Relaxed structures: TiV2Si6

One point defect at a time was put into TiV2Si6: Si vacancy (next to 5 Si, 3 Ti and 2 V); Si vacancy (next to 5 Si, 1 Ti and 4 V); V vacancy. The perfect cell has 36 atoms. Its lattice was held, and the atoms relaxed.

A neutral Si vacancy (next to 5 Si, 3 Ti and 2 V) in TiV2Si6 (C222), 36-atom cell, relaxed in r2SCAN:
35
Lattice="-4.6031 0 -6.3862 4.6031 0 -6.3862 -4.6031 -7.9367 0" pbc="T T T"
Si -3.402 -7.296 -10.651
Si -3.498 -4.623 -10.616
Si -1.137 -3.306 -10.635
Si -1.196 -0.644 -10.634
V -1.1 -1.976 -8.573
Si -5.804 -7.296 -8.508
V -3.436 -5.956 -8.515
Si -5.709 -4.623 -8.542
Si -1.114 -4.632 -8.544
Si -3.446 -3.266 -8.531
Si 1.137 -3.306 -8.524
Si -3.378 -0.708 -8.549
Si 1.196 -0.644 -8.525
Si -2.302 -6.691 -6.386
Si -6.905 -6.64 -6.386
Si -4.594 -5.229 -6.391
Si -0.009 -5.229 -6.381
Ti -2.302 -3.961 -6.386
Si -4.548 -2.672 -6.371
Si -0.055 -2.672 -6.401
Si 2.302 -1.268 -6.386
Ti -4.586 -0.03 -6.388
Ti -0.017 -0.03 -6.385
V -5.761 -5.952 -4.276
V -1.167 -5.956 -4.258
V 1.132 -1.985 -4.284
Si -3.452 -7.287 -4.222
Si -3.489 -4.632 -4.229
Si -1.157 -3.266 -4.241
V -3.504 -1.976 -4.2
Si -1.225 -0.708 -4.224
Si -5.754 -7.287 -2.164
V -3.445 -5.952 -2.11
V -1.132 -1.985 -2.102
Ti -2.302 -3.969 0

A neutral Si vacancy (next to 5 Si, 3 Ti and 2 V) in TiV2Si6 (C222), 36-atom cell, relaxed in PBEsol:
35
Lattice="-4.5901 0 -6.378 4.5901 0 -6.378 -4.5901 -7.9168 0" pbc="T T T"
Si -3.405 -7.275 -10.634
Si -3.478 -4.614 -10.607
Si -1.134 -3.296 -10.625
Si -1.183 -0.647 -10.622
V -1.102 -1.974 -8.559
Si -5.775 -7.275 -8.5
V -3.431 -5.941 -8.505
Si -5.702 -4.614 -8.527
Si -1.121 -4.622 -8.53
Si -3.435 -3.265 -8.521
Si 1.134 -3.296 -8.509
Si -3.365 -0.711 -8.513
Si 1.183 -0.647 -8.512
Si -2.295 -6.664 -6.378
Si -6.885 -6.633 -6.378
Si -4.581 -5.22 -6.383
Si -0.009 -5.22 -6.373
Ti -2.295 -3.94 -6.378
Si -4.531 -2.647 -6.368
Si -0.059 -2.647 -6.388
Si 2.295 -1.274 -6.378
Ti -4.577 -0.021 -6.379
Ti -0.013 -0.021 -6.377
V -5.743 -5.938 -4.272
V -1.16 -5.941 -4.251
V 1.133 -1.98 -4.273
Si -3.449 -7.273 -4.212
Si -3.469 -4.622 -4.226
Si -1.155 -3.265 -4.235
V -3.488 -1.974 -4.197
Si -1.225 -0.711 -4.243
Si -5.731 -7.273 -2.166
V -3.438 -5.938 -2.106
V -1.133 -1.98 -2.105
Ti -2.295 -3.958 0

A neutral Si vacancy (next to 5 Si, 1 Ti and 4 V) in TiV2Si6 (C222), 36-atom cell, relaxed in r2SCAN:
35
Lattice="-4.6031 0 -6.3862 4.6031 0 -6.3862 -4.6031 -7.9367 0" pbc="T T T"
Si -3.353 -7.301 -10.609
Si -3.5 -4.631 -10.622
Si -1.094 -3.328 -10.62
Si -1.178 -0.653 -10.62
Si 1.211 -0.678 -8.562
Si -5.783 -7.268 -8.547
V -3.474 -5.952 -8.509
Si -1.134 -4.65 -8.519
Si -3.482 -3.311 -8.536
Si 1.1 -3.312 -8.534
V -1.153 -1.988 -8.525
Ti -4.614 -7.933 -6.386
Ti -0.003 -7.925 -6.38
Si -2.292 -6.681 -6.413
Si -4.602 -5.227 -6.387
Si -0.006 -5.234 -6.38
Ti -2.297 -3.968 -6.379
Ti 2.3 -3.95 -6.387
Si -4.596 -2.685 -6.392
Si -0.007 -2.663 -6.364
Si -2.309 -1.283 -6.384
Si 2.303 -1.259 -6.375
Si -6.882 -6.683 -6.344
V -1.148 -5.959 -4.272
V -5.743 -5.889 -4.262
V -3.497 -2.015 -4.266
V 1.227 -2.023 -4.263
Si -3.518 -7.308 -4.212
Si -3.458 -4.644 -4.231
Si -1.139 -3.133 -4.247
Si -5.764 -7.331 -2.247
Si -1.123 -4.613 -2.179
Si 1.148 -0.693 -2.155
V -3.445 -5.956 -2.098
V -1.17 -2.005 -2.078

A neutral Si vacancy (next to 5 Si, 1 Ti and 4 V) in TiV2Si6 (C222), 36-atom cell, relaxed in PBEsol:
35
Lattice="-4.5901 0 -6.378 4.5901 0 -6.378 -4.5901 -7.9168 0" pbc="T T T"
Si -3.337 -7.292 -10.601
Si -3.488 -4.619 -10.611
Si -1.103 -3.316 -10.606
Si -1.171 -0.649 -10.607
Si -5.76 -7.248 -8.533
V -3.462 -5.939 -8.502
Si -1.137 -4.644 -8.508
Si -3.465 -3.301 -8.523
Si 1.106 -3.304 -8.522
V -1.149 -1.982 -8.509
Si -3.441 -0.694 -8.52
Si 1.196 -0.68 -8.543
Ti -4.602 -7.913 -6.377
Ti -0.003 -7.906 -6.374
Si -2.286 -6.659 -6.404
Si -4.588 -5.222 -6.382
Si -0.006 -5.232 -6.373
Ti -2.289 -3.96 -6.371
Ti 2.295 -3.944 -6.38
Si -4.582 -2.671 -6.381
Si -0.003 -2.653 -6.36
Si 2.295 -1.264 -6.365
Si -6.864 -6.654 -6.345
Si -2.29 -1.28 -6.35
V -5.73 -5.873 -4.26
V -1.146 -5.945 -4.267
V -3.492 -2.008 -4.257
V 1.217 -2.014 -4.256
Si -3.527 -7.295 -4.205
Si -3.441 -4.634 -4.228
Si -1.146 -3.105 -4.246
Si -5.741 -7.324 -2.258
Si -1.125 -4.598 -2.179
V -3.434 -5.94 -2.098
V -1.164 -1.998 -2.074

A neutral V vacancy in TiV2Si6 (C222), 36-atom cell, relaxed in r2SCAN:
{"group": "C2", "cell": {"a": 9.206, "b": 12.772, "c": 9.175, "beta": 120.11}, "sites": [["Si", "4c", 0.0783, 0.1719, 0.657], ["Si", "4c", 0.0866, 0.6691, 0.6654], ["Si", "4c", 0.0874, 0.1684, 0.1687], ["Si", "4c", 0.0887, 0.6687, 0.1681], ["Si", "4c", 0.1597, 0.4971, 0.5811], ["Si", "4c", 0.1685, 0.8304, 0.3357], ["Si", "4c", 0.1701, 0.8314, 0.8323], ["Si", "4c", 0.1704, 0.9998, 0.0911], ["Si", "4c", 0.1706, 0.332, 0.8382], ["Si", "4c", 0.1709, 0.332, 0.3346], ["Si", "4c", 0.1716, 0.4997, 0.091], ["Si", "4c", 0.172, 0.0002, 0.5909], ["Ti", "4c", 0.0014, 0.5014, 0.7541], ["Ti", "4c", 0.0041, 0.9991, 0.2534], ["V", "2a", 0, 0.3334, 0], ["V", "2a", 0, 0.8336, 0], ["V", "2b", 0, 0.835, 0.5], ["V", "4c", 0.2485, 0.1652, 0.9986], ["V", "4c", 0.2486, 0.6658, 0.5006]]}

A neutral V vacancy in TiV2Si6 (C222), 36-atom cell, relaxed in PBEsol:
{"group": "C2", "cell": {"a": 9.18, "b": 12.756, "c": 9.151, "beta": 120.1}, "sites": [["Si", "4c", 0.078, 0.1719, 0.6573], ["Si", "4c", 0.0863, 0.6686, 0.6655], ["Si", "4c", 0.0866, 0.1684, 0.1688], ["Si", "4c", 0.0878, 0.6685, 0.1679], ["Si", "4c", 0.1596, 0.4964, 0.5805], ["Si", "4c", 0.1676, 0.8304, 0.3353], ["Si", "4c", 0.1695, 0.3322, 0.3352], ["Si", "4c", 0.1697, 0.8315, 0.8321], ["Si", "4c", 0.1698, 0.0001, 0.09], ["Si", "4c", 0.1699, 0.3325, 0.8381], ["Si", "4c", 0.1711, 0.4998, 0.0901], ["Si", "4c", 0.1713, 0.0002, 0.5899], ["Ti", "4c", 0.0014, 0.5014, 0.7539], ["Ti", "4c", 0.004, 0.999, 0.2533], ["V", "2a", 0, 0.3334, 0], ["V", "2a", 0, 0.8336, 0], ["V", "2b", 0, 0.8347, 0.5], ["V", "4c", 0.2481, 0.1656, 0.998], ["V", "4c", 0.2485, 0.6657, 0.5004]]}
